Relaxed structures from a DFT study of these cases:
- a layer of atomic O on the Si-terminated CoSi2(111) surface; 10.1 O atoms/nm²
- subsurface interstitial O under the Si-terminated CoSi2(111) surface
- inward diffusion of O at the Si-terminated CoSi2(111) surface
- outward diffusion of O at the Si-terminated CoSi2(111) surface
- the transition state for diffusion of O into the Si-terminated CoSi2(111) surface

They can include metastable forms, forms that only their symmetry keeps from distorting, and reference structures, such as a clean host or a free molecule. Many lattices were held, and may come from another functional. Learned potentials proposed many of the starting structures, and made any amorphous part.

A slab (16 Co, 5 O and 32 Si atoms), relaxed in rev-vdW-DF2 with the first 12 atoms held:
53
Lattice="7.5604 0 0 -3.7802 6.5475 0 0 0 24.3" pbc="T T F"
Si 0 2.183 5.5
Si 3.78 2.183 5.5
Si -1.89 5.456 5.5
Si 1.89 5.456 5.5
Co 1.89 1.091 6.272
Co 5.67 1.091 6.272
Co 0 4.365 6.272
Co 3.78 4.365 6.272
Si 0 0 7.043
Si 3.78 0 7.043
Si -1.89 3.274 7.043
Si 1.89 3.274 7.043
Si 1.886 1.09 8.559
Si 5.675 1.094 8.559
Si -0.006 4.363 8.557
Si 3.785 4.359 8.564
Co 0.006 0.001 9.373
Co 3.775 0.003 9.351
Co -1.88 3.272 9.38
Co 1.879 3.267 9.355
Si 3.78 2.185 10.12
Si 1.885 5.453 10.107
Si 0.004 2.18 10.181
Si -1.885 5.457 10.155
Si 0.018 0.008 11.686
Si 3.776 0.007 11.654
Si -1.872 3.273 11.693
Si 1.87 3.274 11.663
Co 3.758 2.187 12.423
Co 1.882 5.463 12.396
Co 0.024 2.166 12.535
Co -1.862 5.477 12.486
Si 5.658 1.083 13.227
Si 3.779 4.389 13.188
Si 0.019 4.361 13.267
Si 1.903 1.087 13.357
Si 3.775 2.185 14.67
Si 1.827 5.395 14.692
Si 0.045 2.12 14.838
Si -1.835 5.48 14.778
Co 3.78 4.428 15.417
Co 5.607 1.081 15.485
Co -0.037 4.319 15.576
Co 1.953 1.142 15.802
Si -3.765 6.533 16.28
Si 5.285 3.052 16.532
Si 2.291 3.201 16.915
O -0.961 3.739 17.143
Si 1.031 5.909 17.156
O 3.451 0.157 17.34
O 6.253 0.295 17.361
O 3.898 3.45 17.435
O 1.509 4.426 17.769

A slab (16 Co, 5 O and 32 Si atoms), relaxed in rev-vdW-DF2 with the first 12 atoms held:
53
Lattice="7.5604 0 0 -3.7802 6.5475 0 0 0 24.3" pbc="T T F"
Si 0 2.183 5.5
Si 3.78 2.183 5.5
Si -1.89 5.456 5.5
Si 1.89 5.456 5.5
Co 1.89 1.091 6.272
Co 5.67 1.091 6.272
Co 0 4.365 6.272
Co 3.78 4.365 6.272
Si 0 0 7.043
Si 3.78 0 7.043
Si -1.89 3.274 7.043
Si 1.89 3.274 7.043
Si 1.872 1.087 8.542
Si -0.006 4.362 8.534
Si 5.678 1.082 8.555
Si 3.793 4.389 8.565
Co 1.862 3.273 9.345
Co 0.011 0.03 9.441
Co -1.86 3.268 9.393
Co -0.025 6.53 9.38
Si 3.766 2.197 9.989
Si 1.892 5.445 10.101
Si 0.006 2.193 10.218
Si -1.904 5.437 10.209
Si 1.87 3.255 11.628
Si 0.01 0.061 11.739
Si -1.804 3.252 11.696
Si -0.025 6.429 11.666
Co 3.834 2.087 12.239
Co 1.889 5.439 12.412
Co -1.902 5.39 12.627
Co 0.037 2.308 12.792
Si 3.746 4.256 12.934
Si 1.957 1.07 13.067
Si 5.656 1.082 13.261
Si 0.057 4.493 13.453
Si 3.815 2.267 14.53
Si 2.008 5.496 14.685
Si -1.642 5.734 14.941
Si -0.303 2.298 15.059
Co 4.004 4.496 15.13
Co 1.722 1.444 15.202
Co 5.45 1.038 15.633
Si 0.049 0.042 16.067
Co 0.292 5.139 16.071
O -0.617 3.429 16.39
Si 3.447 0.713 16.49
Si 5.266 3.192 16.472
Si 2.874 3.645 17.051
O 6.644 0.611 17.235
O 2.469 1.96 17.165
O 1.589 4.518 17.388
O 4.388 3.551 17.859

A slab (16 Co, 5 O and 32 Si atoms), relaxed in rev-vdW-DF2 with the first 12 atoms held:
53
Lattice="7.5604 0 0 -3.7802 6.5475 0 0 0 24.3" pbc="T T F"
Si 0 2.183 5.5
Si 3.78 2.183 5.5
Si -1.89 5.456 5.5
Si 1.89 5.456 5.5
Co 1.89 1.091 6.272
Co 5.67 1.091 6.272
Co 0 4.365 6.272
Co 3.78 4.365 6.272
Si 0 0 7.043
Si 3.78 0 7.043
Si -1.89 3.274 7.043
Si 1.89 3.274 7.043
Si 1.89 1.086 8.561
Si 5.67 1.082 8.558
Si 0 4.368 8.558
Si 3.781 4.368 8.558
Co -1.89 3.274 9.353
Co 1.89 3.281 9.353
Co 0 6.542 9.381
Co 3.78 6.542 9.381
Si 0.002 2.187 10.096
Si 3.778 2.187 10.096
Si -1.89 5.446 10.16
Si 1.89 5.448 10.152
Si 1.889 3.274 11.66
Si 5.669 3.274 11.662
Si 0.004 6.506 11.692
Si 3.775 6.506 11.692
Co -0.009 2.183 12.393
Co 3.787 2.183 12.393
Co -1.891 5.41 12.504
Co 1.889 5.422 12.496
Si 1.889 1.061 13.117
Si 5.669 1.07 13.214
Si 0.005 4.357 13.3
Si 3.773 4.357 13.3
Si -0.024 2.132 14.661
Si 3.803 2.132 14.661
Si -1.891 5.34 14.838
Si 1.889 5.426 14.825
Co 1.889 1.037 15.304
Co 5.67 1.138 15.547
Co 0.047 4.289 15.644
Co 3.731 4.289 15.644
Si -3.753 6.529 16.173
Si -0.029 6.528 16.173
O 0.085 3.458 17.317
O 3.692 3.457 17.317
Si -0.67 2.048 17.511
Si 4.448 2.048 17.512
O 0.289 0.683 17.693
O 3.49 0.682 17.693
O 5.669 2.101 18.637

A slab (16 Co, 5 O and 32 Si atoms), relaxed in rev-vdW-DF2 with the first 12 atoms held:
53
Lattice="7.5604 0 0 -3.7802 6.5475 0 0 0 24.3" pbc="T T F"
Si 0 2.183 5.5
Si 3.78 2.183 5.5
Si -1.89 5.456 5.5
Si 1.89 5.456 5.5
Co 1.89 1.091 6.272
Co 5.67 1.091 6.272
Co 0 4.365 6.272
Co 3.78 4.365 6.272
Si 0 0 7.043
Si 3.78 0 7.043
Si -1.89 3.274 7.043
Si 1.89 3.274 7.043
Si 1.88 1.089 8.545
Si 5.676 1.095 8.546
Si -0.006 4.361 8.539
Si 3.781 4.372 8.576
Co -0.002 6.545 9.327
Co -0.003 0.034 9.424
Co -1.862 3.262 9.398
Co 1.854 3.258 9.386
Si 3.779 2.183 10.068
Si -1.884 5.456 10.121
Si 1.882 5.452 10.097
Si -0.01 2.189 10.247
Si 0.021 6.535 11.602
Si -0.026 0.067 11.739
Si -1.821 3.274 11.715
Si 1.826 3.268 11.686
Co 3.793 2.177 12.339
Co 1.865 5.437 12.41
Co -1.848 5.495 12.431
Co -0.059 2.262 12.93
Si 3.812 4.345 13.039
Si 1.919 1.136 13.063
Si 5.556 1.05 13.265
Si -0.019 4.469 13.423
Si 3.66 2.26 14.691
Si 1.969 5.305 14.656
Si -1.826 5.721 14.7
Co 1.456 1.39 15.188
Si -0.728 2.22 15.203
Co 3.943 4.447 15.293
Co 5.16 0.696 15.527
Co 0.209 4.95 15.91
Si 7.376 0.023 16.02
O -0.938 3.311 16.516
Si 3.046 0.495 16.63
Si -2.168 4.392 17.015
Si 2.956 3.435 17.202
O 1.549 4.213 17.197
O 2.805 1.815 17.626
O -1.243 5.685 17.577
O 4.315 3.858 18.156

A slab (16 Co, 5 O and 32 Si atoms), relaxed in rev-vdW-DF2 with the first 12 atoms held:
53
Lattice="7.5604 0 0 -3.7802 6.5475 0 0 0 24.3" pbc="T T F"
Si 0 2.183 5.5
Si 3.78 2.183 5.5
Si -1.89 5.456 5.5
Si 1.89 5.456 5.5
Co 1.89 1.091 6.272
Co 5.67 1.091 6.272
Co 0 4.365 6.272
Co 3.78 4.365 6.272
Si 0 0 7.043
Si 3.78 0 7.043
Si -1.89 3.274 7.043
Si 1.89 3.274 7.043
Si 1.882 1.085 8.54
Si -0.011 4.357 8.539
Si 5.679 1.1 8.562
Si 3.794 4.379 8.561
Co 1.873 3.258 9.341
Co 0.026 0.021 9.425
Co -1.876 3.29 9.405
Co -0.03 6.533 9.366
Si 3.772 2.179 10.049
Si 1.881 5.45 10.03
Si -0.001 2.197 10.207
Si -1.886 5.46 10.247
Si 1.862 3.24 11.636
Si 0.074 0.092 11.73
Si -1.82 3.294 11.704
Si -0.029 6.494 11.676
Co 3.786 2.133 12.329
Co 1.915 5.459 12.291
Co 0.019 2.268 12.671
Co -1.849 5.478 12.717
Si 3.771 4.324 12.887
Si 5.667 1.071 13.141
Si 1.923 1.179 13.378
Si 0.132 4.443 13.366
Si 2.286 5.43 14.534
Si 3.848 2.275 14.606
Si -0.026 2.117 14.974
Co 4.331 4.525 15.002
Si -1.396 5.756 15.003
Co 5.594 0.892 15.426
Co 1.98 1.398 15.772
Co 0.593 4.858 15.868
Si -3.61 6.517 16.166
Si 5.419 3.002 16.333
O -0.47 3.274 16.253
Si 4.003 0.292 16.795
O 1.893 3.707 16.86
Si 3.406 4.257 17.072
O 2.713 0.904 17.521
O 3.533 5.829 17.652
O 4.597 3.299 17.772

A slab (16 Co, 5 O and 32 Si atoms), relaxed in rev-vdW-DF2 with the first 12 atoms held:
53
Lattice="7.5604 0 0 -3.7802 6.5475 0 0 0 24.3" pbc="T T F"
Si 0 2.183 5.5
Si 3.78 2.183 5.5
Si -1.89 5.456 5.5
Si 1.89 5.456 5.5
Co 1.89 1.091 6.272
Co 5.67 1.091 6.272
Co 0 4.365 6.272
Co 3.78 4.365 6.272
Si 0 0 7.043
Si 3.78 0 7.043
Si -1.89 3.274 7.043
Si 1.89 3.274 7.043
Si 1.893 1.09 8.553
Si 5.674 1.093 8.558
Si 0.001 4.363 8.557
Si 3.781 4.366 8.559
Co 0.006 0.011 9.372
Co 3.78 0.002 9.368
Co -1.886 3.271 9.367
Co 1.887 3.265 9.363
Si 3.788 2.183 10.128
Si -1.885 5.448 10.133
Si 1.889 5.455 10.126
Si -0.008 2.191 10.191
Si 7.547 0.008 11.665
Si -1.882 3.281 11.681
Si 1.883 3.283 11.653
Si 0.033 6.518 11.681
Co 3.79 2.177 12.446
Co 1.916 5.425 12.45
Co -0.011 2.205 12.512
Co -1.881 5.454 12.453
Si 1.869 1.112 13.07
Si 5.695 1.061 13.205
Si 3.791 4.362 13.242
Si 0.024 4.348 13.295
Si 3.485 2.282 14.716
Si -2.036 5.715 14.713
Si 1.854 5.462 14.778
Co 0.966 1.59 15.088
Co 5.712 1.163 15.426
Co -0.159 4.711 15.53
Co 3.847 4.297 15.642
Si 3.698 0.327 16.084
Si 3.718 6.478 16.134
Si 0.186 2.83 16.934
O 6.148 2.149 17.174
Si 5.3 3.666 17.26
O 3.252 1.089 17.498
Si 2.996 2.759 17.486
O -0.719 4.348 17.465
O 1.45 2.966 18.024
O 4.186 3.406 18.491

A slab (16 Co, 5 O and 32 Si atoms), relaxed in rev-vdW-DF2 with the first 12 atoms held:
53
Lattice="7.5604 0 0 -3.7802 6.5475 0 0 0 24.3" pbc="T T F"
Si 0 2.183 5.5
Si 3.78 2.183 5.5
Si -1.89 5.456 5.5
Si 1.89 5.456 5.5
Co 1.89 1.091 6.272
Co 5.67 1.091 6.272
Co 0 4.365 6.272
Co 3.78 4.365 6.272
Si 0 0 7.043
Si 3.78 0 7.043
Si -1.89 3.274 7.043
Si 1.89 3.274 7.043
Si 1.889 1.091 8.534
Si -0.012 4.36 8.549
Si 5.666 1.103 8.556
Si 3.793 4.362 8.559
Co 0.021 0.017 9.385
Co 3.755 0.004 9.388
Co 1.886 3.248 9.357
Co -1.888 3.275 9.415
Si 1.883 5.449 10.019
Si -0.002 2.193 10.171
Si 3.776 2.176 10.171
Si -1.885 5.456 10.217
Si 1.822 3.216 11.64
Si 3.713 0.017 11.697
Si 0.039 0.111 11.669
Si -1.807 3.263 11.714
Co 1.861 5.479 12.28
Co 3.799 2.203 12.541
Co -1.875 5.456 12.643
Co 0.018 2.215 12.653
Si 3.722 4.413 12.657
Si 5.667 1.021 13.187
Si 0.099 4.423 13.339
Si 1.893 1.126 13.388
Si 2.427 5.151 14.566
Co 4.394 4.004 14.654
Si 3.819 1.857 14.822
Si -0.209 1.846 14.871
Si -1.698 5.655 14.959
Co 5.541 0.483 15.448
Co 0.524 4.605 15.69
Co 1.821 1.22 15.816
O -0.817 3.131 15.933
Si 3.659 0.053 16.577
O 1.915 3.279 16.628
Si 3.474 3.887 16.739
Si -0.023 0.313 16.934
Si 5.756 2.133 16.974
O 3.538 5.348 17.558
O 4.555 2.988 17.683
O -0.735 1.414 18.022

A slab (16 Co, 5 O and 32 Si atoms), relaxed in rev-vdW-DF2 with the first 12 atoms held:
53
Lattice="7.5604 0 0 -3.7802 6.5475 0 0 0 24.3" pbc="T T F"
Si 0 2.183 5.5
Si 3.78 2.183 5.5
Si -1.89 5.456 5.5
Si 1.89 5.456 5.5
Co 1.89 1.091 6.272
Co 5.67 1.091 6.272
Co 0 4.365 6.272
Co 3.78 4.365 6.272
Si 0 0 7.043
Si 3.78 0 7.043
Si -1.89 3.274 7.043
Si 1.89 3.274 7.043
Si 5.69 1.074 8.547
Si 0.008 4.373 8.53
Si 1.862 1.08 8.562
Si 3.777 4.383 8.552
Co -1.852 3.283 9.334
Co 1.863 3.283 9.406
Co -0.001 6.533 9.397
Co 3.766 6.539 9.439
Si 3.808 2.201 9.941
Si -0.023 2.172 10.206
Si -1.899 5.434 10.182
Si 1.875 5.452 10.237
Si 5.653 3.224 11.614
Si 1.755 3.31 11.701
Si -0.03 6.42 11.704
Si 3.741 6.53 11.726
Co 3.66 2.112 12.177
Co -1.907 5.348 12.546
Co -0.074 2.177 12.592
Co 1.864 5.448 12.686
Si 3.761 4.261 12.984
Si 1.837 1.082 13.077
Si 5.534 1.121 13.11
Si -0.028 4.312 13.371
Si 3.707 2.298 14.462
Si -1.56 5.865 14.802
Si 2.821 5.558 14.884
Co 4.708 4.172 15.124
Co 5.626 1.338 15.315
Co 1.778 1.504 15.323
Co 0.688 5.362 15.271
Si 3.647 0.667 16.237
Si 1.673 3.482 16.309
Si 0.147 0.847 16.603
Si -1.399 3.448 16.767
O 0.154 4.119 16.778
O -1.046 1.854 17.21
Si 4.055 4.604 17.276
O 2.642 3.823 17.625
O 3.918 6.188 17.721
O -2.224 3.968 18.118

A slab (16 Co, 5 O and 32 Si atoms), relaxed in rev-vdW-DF2 with the first 12 atoms held:
53
Lattice="7.5604 0 0 -3.7802 6.5475 0 0 0 24.3" pbc="T T F"
Si 0 2.183 5.5
Si 3.78 2.183 5.5
Si -1.89 5.456 5.5
Si 1.89 5.456 5.5
Co 1.89 1.091 6.272
Co 5.67 1.091 6.272
Co 0 4.365 6.272
Co 3.78 4.365 6.272
Si 0 0 7.043
Si 3.78 0 7.043
Si -1.89 3.274 7.043
Si 1.89 3.274 7.043
Si 1.876 1.083 8.536
Si -0.004 4.36 8.529
Si 5.689 1.088 8.563
Si 3.786 4.382 8.564
Co 0.029 0.015 9.446
Co -1.857 3.289 9.393
Co 1.853 3.26 9.363
Co -0.027 6.525 9.364
Si 3.777 2.187 9.992
Si 1.881 5.446 10.087
Si -0.007 2.184 10.245
Si -1.886 5.444 10.232
Si 0.09 0.04 11.749
Si 1.799 3.243 11.676
Si -1.825 3.31 11.694
Si -0.052 6.475 11.669
Co 3.746 2.166 12.227
Co 1.894 5.433 12.374
Co 0.003 2.232 12.795
Co -1.828 5.428 12.754
Si 5.611 1.069 12.912
Si 3.759 4.325 12.983
Si 1.99 1.151 13.298
Si 0.163 4.446 13.493
Si 4.004 2.349 14.509
Si 2.264 5.617 14.666
Co 6.078 1.332 14.988
Si -1.372 5.676 15.049
Si 0.377 2.562 15.242
Co 4.328 4.505 15.165
Co 2.274 1.351 15.576
Si 0.337 0.195 16.008
Co 0.626 4.825 15.974
Si 4.281 0.476 16.158
O -0.471 3.306 16.693
Si 5.403 3.218 16.782
O 5.279 1.531 17.033
Si 3.429 4.711 17.32
O 1.875 4.313 17.384
O 3.726 6.339 17.586
O 4.602 3.821 18.121

A slab (16 Co, 5 O and 32 Si atoms), relaxed in rev-vdW-DF2 with the first 12 atoms held:
53
Lattice="7.5604 0 0 -3.7802 6.5475 0 0 0 24.3" pbc="T T F"
Si 0 2.183 5.5
Si 3.78 2.183 5.5
Si -1.89 5.456 5.5
Si 1.89 5.456 5.5
Co 1.89 1.091 6.272
Co 5.67 1.091 6.272
Co 0 4.365 6.272
Co 3.78 4.365 6.272
Si 0 0 7.043
Si 3.78 0 7.043
Si -1.89 3.274 7.043
Si 1.89 3.274 7.043
Si 1.877 1.082 8.537
Si -0.005 4.36 8.532
Si 5.689 1.09 8.563
Si 3.788 4.383 8.56
Co 0.027 0.017 9.441
Co -1.861 3.291 9.39
Co 1.857 3.259 9.362
Co -0.029 6.524 9.369
Si 3.778 2.188 9.993
Si 1.882 5.445 10.078
Si -0.009 2.186 10.249
Si -1.891 5.445 10.234
Si 0.087 0.031 11.745
Si 1.81 3.232 11.675
Si -1.832 3.313 11.688
Si -0.052 6.461 11.679
Co 3.756 2.149 12.23
Co 1.899 5.415 12.361
Co -0.009 2.237 12.75
Co -1.837 5.424 12.758
Si 5.622 1.059 12.907
Si 3.765 4.311 12.996
Si 1.973 1.14 13.281
Si 0.144 4.442 13.482
Si 4.007 2.353 14.518
Si 2.271 5.647 14.628
Co 6.068 1.323 14.988
Si -1.379 5.65 15.09
Si 0.335 2.601 15.217
Co 4.251 4.506 15.215
Co 2.21 1.349 15.506
Co 0.685 4.766 15.903
Si 0.32 0.186 16.004
Si 4.284 0.469 16.118
O -0.895 2.767 16.578
Si 5.04 3.019 16.918
O 4.422 1.515 17.415
O 1.769 4.444 17.427
Si 3.337 4.816 17.382
O 3.633 6.444 17.595
O 4.501 3.946 18.205

A slab (16 Co, 5 O and 32 Si atoms), relaxed in rev-vdW-DF2 with the first 12 atoms held:
53
Lattice="7.5604 0 0 -3.7802 6.5475 0 0 0 24.3" pbc="T T F"
Si 0 2.183 5.5
Si 3.78 2.183 5.5
Si -1.89 5.456 5.5
Si 1.89 5.456 5.5
Co 1.89 1.091 6.272
Co 5.67 1.091 6.272
Co 0 4.365 6.272
Co 3.78 4.365 6.272
Si 0 0 7.043
Si 3.78 0 7.043
Si -1.89 3.274 7.043
Si 1.89 3.274 7.043
Si 1.883 1.094 8.548
Si -0.001 4.358 8.548
Si 5.678 1.095 8.553
Si 3.781 4.366 8.563
Co 0.006 0.02 9.383
Co -1.87 3.269 9.383
Co 1.868 3.261 9.377
Co -0.007 6.543 9.362
Si 3.78 2.186 10.086
Si -1.894 5.454 10.122
Si 1.893 5.455 10.087
Si -0.007 2.178 10.225
Si 0.006 0.016 11.687
Si 3.784 0.001 11.671
Si -1.873 3.27 11.687
Si 1.861 3.256 11.672
Co 3.778 2.191 12.378
Co 1.897 5.45 12.378
Co -1.878 5.463 12.45
Co -0.014 2.174 12.609
Si 3.773 4.36 13.136
Si 1.913 1.099 13.177
Si 5.637 1.071 13.208
Si 0.018 4.38 13.177
Si 3.722 2.231 14.69
Si 1.904 5.381 14.69
Si -1.913 5.442 14.756
Co 1.858 1.148 15.411
Co 0.033 4.308 15.412
Co 5.576 1.036 15.478
Co 3.838 4.397 15.465
Si -0.027 6.531 15.964
Si 5.41 2.922 16.753
Si 3.346 6.496 16.753
Si 0.923 2.714 16.94
O 0.794 1.053 17.21
O -0.58 3.433 17.209
Si 3.312 4.094 17.656
O 1.929 3.294 18.083
O 4.59 3.179 18.203
O 3.159 5.657 18.203

A slab (16 Co, 5 O and 32 Si atoms), relaxed in rev-vdW-DF2 with the first 12 atoms held:
53
Lattice="7.5604 0 0 -3.7802 6.5475 0 0 0 24.3" pbc="T T F"
Si 0 2.183 5.5
Si 3.78 2.183 5.5
Si -1.89 5.456 5.5
Si 1.89 5.456 5.5
Co 1.89 1.091 6.272
Co 5.67 1.091 6.272
Co 0 4.365 6.272
Co 3.78 4.365 6.272
Si 0 0 7.043
Si 3.78 0 7.043
Si -1.89 3.274 7.043
Si 1.89 3.274 7.043
Si 0 4.354 8.545
Si 3.79 4.364 8.549
Si 1.884 1.08 8.55
Si 5.673 1.093 8.571
Co 1.89 3.267 9.341
Co -1.879 3.301 9.393
Co -3.766 6.532 9.386
Co -0.028 6.526 9.388
Si 3.782 2.192 10.106
Si 1.885 5.452 10.106
Si 0.002 2.162 10.167
Si -1.899 5.466 10.266
Si 1.883 3.243 11.624
Si 0.01 0.017 11.687
Si -1.843 3.322 11.686
Si -0.048 6.544 11.687
Co 0.008 2.123 12.449
Co 3.799 2.155 12.393
Co 1.85 5.416 12.41
Co -1.881 5.513 12.785
Si 3.756 4.327 13.006
Si 5.664 1.059 13.226
Si 1.91 1.207 13.402
Si 0.087 4.788 13.617
O -0.072 3.192 14.103
Si 3.851 2.332 14.678
Si 2.273 5.531 14.679
Si -1.51 5.868 15.135
Co 4.267 4.584 15.156
Co 5.647 0.99 15.546
Si -0.097 2.273 15.518
Co 1.971 1.478 15.776
Co 0.531 5.073 16.084
Si 0.167 0.055 16.336
Si 5.325 3.089 16.534
Si 3.813 0.6 16.714
O -0.581 3.5 16.654
O 1.794 3.896 17.089
Si 3.333 4.361 17.244
O 3.567 5.915 17.832
O 4.434 3.311 17.954

A slab (16 Co, 5 O and 32 Si atoms), relaxed in rev-vdW-DF2 with the first 12 atoms held:
53
Lattice="7.5604 0 0 -3.7802 6.5475 0 0 0 24.3" pbc="T T F"
Si 0 2.183 5.5
Si 3.78 2.183 5.5
Si -1.89 5.456 5.5
Si 1.89 5.456 5.5
Co 1.89 1.091 6.272
Co 5.67 1.091 6.272
Co 0 4.365 6.272
Co 3.78 4.365 6.272
Si 0 0 7.043
Si 3.78 0 7.043
Si -1.89 3.274 7.043
Si 1.89 3.274 7.043
Si 1.874 1.085 8.547
Si -0.008 4.373 8.541
Si 3.777 4.366 8.548
Si 5.681 1.08 8.566
Co -1.877 3.292 9.365
Co 1.866 3.278 9.363
Co -3.758 6.523 9.41
Co -0.028 6.54 9.382
Si 3.781 2.192 10.051
Si -0.012 2.171 10.164
Si 1.869 5.463 10.164
Si -1.878 5.44 10.25
Si -1.875 3.28 11.66
Si 1.796 3.288 11.66
Si -3.723 6.516 11.703
Si -0.082 6.529 11.706
Co 3.694 2.204 12.319
Co -0.025 2.116 12.474
Co 1.827 5.477 12.485
Co -1.809 5.368 12.766
Si 5.59 1.147 13.017
Si 3.715 4.367 13.004
Si 1.901 1.166 13.359
Si 0.147 4.19 13.396
Si 3.85 2.478 14.609
Si 2.233 5.91 14.713
Si -1.331 5.802 14.939
O 0.571 3.707 15.041
Co 6.186 1.712 15.128
Co 4.384 4.642 15.122
Co 2.344 1.296 15.765
Si 0.295 0.34 16.092
Co 0.507 5.364 16.146
Si 4.497 0.927 16.375
Si 1.051 2.923 16.529
Si -1.924 3.348 16.696
Si 3.516 4.624 17.165
O 1.915 4.194 17.313
O -0.383 3.413 17.35
O 3.649 6.222 17.612
O 4.573 3.618 17.986

A slab (16 Co, 5 O and 32 Si atoms), relaxed in rev-vdW-DF2 with the first 12 atoms held:
53
Lattice="7.5604 0 0 -3.7802 6.5475 0 0 0 24.3" pbc="T T F"
Si 0 2.183 5.5
Si 3.78 2.183 5.5
Si -1.89 5.456 5.5
Si 1.89 5.456 5.5
Co 1.89 1.091 6.272
Co 5.67 1.091 6.272
Co 0 4.365 6.272
Co 3.78 4.365 6.272
Si 0 0 7.043
Si 3.78 0 7.043
Si -1.89 3.274 7.043
Si 1.89 3.274 7.043
Si 1.882 1.087 8.542
Si 5.676 1.093 8.55
Si -0.002 4.358 8.538
Si 3.784 4.367 8.566
Co 0.006 0.024 9.405
Co -1.857 3.272 9.396
Co 1.856 3.255 9.391
Co -0.012 6.533 9.353
Si 3.781 2.18 10.05
Si 1.888 5.451 10.09
Si -0.005 2.177 10.243
Si -1.899 5.454 10.156
Si -0.03 6.51 11.641
Si 0.034 0.055 11.708
Si 1.843 3.218 11.698
Si -1.854 3.276 11.692
Co 3.763 2.144 12.324
Co 1.894 5.436 12.388
Co -1.906 5.469 12.525
Co 0.013 2.197 12.853
Si 5.619 1.061 13.027
Si 3.769 4.308 13.014
Si 0.034 4.413 13.124
Si 1.981 1.124 13.325
Si 4.012 2.236 14.631
Si 2.389 5.628 14.68
O -0.097 4.897 14.807
Si -1.645 5.677 14.851
Co 6.035 1.243 15.192
Si 0.44 2.376 15.277
Co 4.185 4.428 15.271
Co 2.322 1.164 15.678
Co 1.203 4.501 16.211
Si 0.306 0.119 16.255
Si 4.364 0.3 16.334
Si 5.58 3.106 16.562
O -0.315 3.231 16.714
Si 3.645 4.461 17.501
O 2.113 4.049 17.763
O 3.937 6.082 17.829
O 4.836 3.41 18.045

A slab (16 Co, 5 O and 32 Si atoms), relaxed in rev-vdW-DF2 with the first 12 atoms held:
53
Lattice="7.5604 0 0 -3.7802 6.5475 0 0 0 24.3" pbc="T T F"
Si 0 2.183 5.5
Si 3.78 2.183 5.5
Si -1.89 5.456 5.5
Si 1.89 5.456 5.5
Co 1.89 1.091 6.272
Co 5.67 1.091 6.272
Co 0 4.365 6.272
Co 3.78 4.365 6.272
Si 0 0 7.043
Si 3.78 0 7.043
Si -1.89 3.274 7.043
Si 1.89 3.274 7.043
Si 5.669 1.082 8.525
Si 3.776 4.361 8.549
Si 1.892 1.108 8.571
Si 0.011 4.351 8.55
Co 7.526 0.006 9.38
Co 5.663 3.233 9.36
Co 1.903 3.299 9.422
Co 0.032 6.543 9.375
Si -1.886 5.457 10.034
Si 0.019 2.188 10.199
Si 3.768 2.16 10.226
Si 1.88 5.456 10.258
Si 5.679 3.209 11.63
Si 7.513 0.032 11.673
Si 1.89 3.303 11.734
Si 0.03 6.52 11.7
Co -1.909 5.434 12.248
Co 0.041 2.199 12.529
Co 3.773 2.142 12.589
Co 1.864 5.483 12.765
Si 3.852 4.417 13.035
Si 1.874 0.954 13.093
Si 5.762 1.162 13.307
Si -0.194 4.345 13.385
Si 4.444 2.818 14.697
Co -2.026 4.867 14.766
Si 2.137 5.461 14.949
Co 2.496 1.774 15.047
Co -0.835 2.475 15.126
Si -0.571 6.359 15.595
O 3.866 5.739 15.71
Si 1.185 3.442 15.935
Si 0.628 0.993 15.983
Si 5.312 1.315 16.383
Si -1.261 4.035 16.69
Co 1.138 5.831 16.881
O 0.293 4.009 17.377
Si 3.957 5.513 17.546
O 0.703 0.527 17.617
O -2.397 4.425 17.84
O 2.524 5.144 18.078

A slab (16 Co, 5 O and 32 Si atoms), relaxed in rev-vdW-DF2 with the first 12 atoms held:
53
Lattice="7.5604 0 0 -3.7802 6.5475 0 0 0 24.3" pbc="T T F"
Si 0 2.183 5.5
Si 3.78 2.183 5.5
Si -1.89 5.456 5.5
Si 1.89 5.456 5.5
Co 1.89 1.091 6.272
Co 5.67 1.091 6.272
Co 0 4.365 6.272
Co 3.78 4.365 6.272
Si 0 0 7.043
Si 3.78 0 7.043
Si -1.89 3.274 7.043
Si 1.89 3.274 7.043
Si 3.781 4.367 8.518
Si 1.897 1.096 8.553
Si 5.655 1.085 8.551
Si 0.005 4.37 8.558
Co 3.773 0 9.423
Co 1.924 3.292 9.396
Co 5.643 3.278 9.377
Co 3.774 6.526 9.365
Si 0.008 2.185 10.09
Si 3.776 2.166 10.234
Si -1.892 5.459 10.189
Si 1.877 5.464 10.218
Si -1.9 3.29 11.64
Si -3.77 6.537 11.63
Si 1.916 3.28 11.686
Si -0.047 6.53 11.716
Co 0.029 2.192 12.338
Co -1.93 5.44 12.6
Co 1.863 5.504 12.635
Co 3.789 2.136 12.695
Si 5.782 1.182 13.041
Si 3.737 4.342 13.042
Si 0.002 4.24 13.185
Si 1.78 1.144 13.255
Si -1.202 5.724 14.778
Si 2.685 6.235 14.781
Co -0.414 1.948 14.918
Si 4.91 2.562 14.884
Co 4.382 4.786 15.13
Co 0.838 4.806 15.19
Co 2.79 1.497 15.309
O 2.498 3.776 15.594
Si 4.369 0.23 16.116
Si 0.863 0.456 16.154
Si -0.166 3.37 16.726
Si 2.562 2.942 17.057
Si 4.81 4.648 17.313
O -2.87 6.282 17.706
O 1.091 3.026 17.793
O -1.306 3.987 17.761
O 3.653 3.692 18.036
